Relaxed structures: R-3m KHoS2(0001) on P-3m1 MgI2(0001)

2 cells of KHoS2(0001) on 2 of MgI2(0001), with [11-20] along [11-20]; the film is strained by +3.9% and +3.9% in the plane and −2.7% along its normal. The learned potential PET-MAD placed the film on the substrate, for up to three pairs of terminations. DFT then relaxed up to 6 Å on each side of the interface, with the rest of the substrate held and the rest of the film rigid, and the same atoms of each slab alone.

The interface (6 Ho, 12 I, 6 K, 6 Mg and 12 S atoms), relaxed in r2SCAN+rVV10:
42
Lattice="4.1553 0 0 0 7.1972 0 0 0 53.76" pbc="T T F"
I 2.075 1.196 6.736
I 4.152 4.794 6.736
Mg 2.073 3.593 8.39
Mg 4.15 7.192 8.39
I 4.151 2.395 10.05
I 2.073 5.993 10.05
I 2.078 1.2 13.571
I 0 4.798 13.571
Mg 0 0 15.236
Mg 2.078 3.599 15.236
I 0 2.399 16.902
I 2.078 5.998 16.902
I 2.082 1.185 20.389
I 0.004 4.777 20.414
Mg 0.004 7.193 22.041
Mg 2.082 3.564 22.095
I 2.082 6.001 23.727
I 0.004 2.355 23.753
K 0.005 4.779 26.483
S 2.083 3.557 28.217
S 0.005 7.146 28.248
Ho 0.005 2.318 29.617
Ho 2.083 5.982 29.671
S 2.083 1.169 31.059
S 0.005 4.735 31.054
K 2.083 3.552 33.178
K 0.005 7.15 33.178
S 0.004 2.351 35.302
S 2.082 5.949 35.302
Ho 2.083 1.153 36.714
Ho 0.006 4.751 36.714
S 2.083 3.551 38.127
S 0.006 7.15 38.127
K 0.005 2.352 40.25
K 2.083 5.951 40.25
S 2.082 1.129 42.355
S 0.004 4.774 42.355
Ho 2.081 3.524 43.758
Ho 0.004 7.174 43.826
S 0.006 2.371 45.195
S 2.082 5.928 45.251
K 0.006 4.714 47.041

The strained slab of R-3m KHoS2(0001) alone (6 Ho, 6 K and 12 S atoms), relaxed in r2SCAN+rVV10:
24
Lattice="4.1553 0 0 0 7.1972 0 0 0 34.56" pbc="T T F"
K 0.006 4.773 6.996
S 2.083 3.561 8.764
S 0.006 7.125 8.812
Ho 0.005 2.309 10.17
Ho 2.083 5.969 10.232
S 2.083 1.165 11.615
S 0.006 4.72 11.619
K 2.083 3.543 13.742
K 0.005 7.142 13.742
S 0.005 2.342 15.867
S 2.082 5.941 15.867
Ho 2.083 1.145 17.279
Ho 0.006 4.743 17.279
S 2.083 3.543 18.692
S 0.006 7.141 18.692
K 0.005 2.344 20.815
K 2.083 5.942 20.815
S 2.082 1.121 22.92
S 0.004 4.766 22.92
Ho 2.081 3.515 24.323
Ho 0.004 7.166 24.391
S 0.007 2.362 25.76
S 2.082 5.92 25.817
K 0.006 4.706 27.606
